Relaxed point defects in ErPr3O6 (Ia-3)

Each is one defect in a periodic cell, named by the atoms that it adds and removes. Nearby atoms may have rearranged, and its site needn't be the most stable one. Unless it was free, the lattice is the bulk crystal's, which may come from another functional.

One O vacancy (Er8O47Pr24), relaxed in r2SCAN:
79
Lattice="0 0 -11.0639 0 11.0639 0 11.0639 11.0639 -11.0639" pbc="T T T"
Pr 11.057 19.369 -21.772
O 9.805 12.787 -20.737
O 9.68 17.866 -20.417
Pr 10.716 11.06 -19.351
Er 8.303 19.345 -19.358
Er 8.292 13.821 -19.341
O 9.684 15.321 -18.309
O 9.796 20.407 -17.966
O 9.367 12.437 -17.855
O 7.248 17.958 -17.857
Pr 8.269 10.711 -16.611
Pr 8.308 16.234 -16.588
Pr 5.587 13.822 -16.192
O 7.306 12.451 -15.272
O 9.352 17.976 -15.327
O 4.262 7.254 -15.221
O 6.809 9.328 -15.218
O 9.811 14.873 -15.212
O 9.69 9.806 -14.877
O 4.161 12.349 -14.861
O 6.923 15.318 -14.857
Pr 5.174 5.532 -13.832
Er 2.778 8.298 -13.825
Er 8.303 8.304 -13.834
Pr 5.907 11.063 -13.831
Er 2.777 13.83 -13.832
Er 8.312 13.828 -13.808
Pr 10.706 16.603 -13.826
O 4.164 9.799 -12.78
O 9.699 12.333 -12.771
O 6.912 17.866 -12.789
O 6.804 12.789 -12.42
O 4.266 14.878 -12.435
O 9.79 18.32 -12.439
O 3.818 6.914 -12.342
O 7.27 9.69 -12.336
O 1.734 12.444 -12.321
O 9.352 15.225 -12.322
Pr 5.546 8.3 -11.427
Pr 11.059 13.829 -11.434
Pr 2.759 5.198 -11.092
Pr 2.772 10.701 -11.05
Pr 8.302 11.426 -11.052
Pr 8.29 16.953 -11.063
Pr 5.524 13.827 -10.681
O 1.697 6.906 -9.802
O 9.351 9.694 -9.777
O 7.246 15.211 -9.778
O 1.252 3.827 -9.697
O 6.797 7.241 -9.682
O 4.236 9.296 -9.699
O 3.817 12.44 -9.702
O 4.126 4.284 -9.369
O 1.372 9.796 -9.347
O 6.914 12.33 -9.333
Er 2.678 2.841 -8.379
Pr 0.336 5.556 -8.294
Er 2.758 8.293 -8.302
Pr 5.242 10.991 -8.334
Pr 5.883 16.585 -8.282
O 4.148 6.799 -7.25
O 6.925 9.74 -7.288
O 1.457 12.34 -7.246
O 1.256 7.249 -6.902
O 6.804 14.873 -6.879
O 1.698 4.17 -6.823
O 3.776 9.671 -6.831
Pr 0.015 2.761 -5.883
Pr 5.523 8.303 -5.896
Pr 2.769 5.885 -5.535
Pr 2.786 11.384 -5.51
Pr -0.001 8.306 -5.163
O 3.825 4.151 -4.262
O 1.746 9.694 -4.257
O 1.284 1.713 -4.153
O 1.383 6.809 -3.803
Pr 0.367 11.068 -2.762
O 1.377 4.261 -1.727
O 1.281 9.349 -1.373
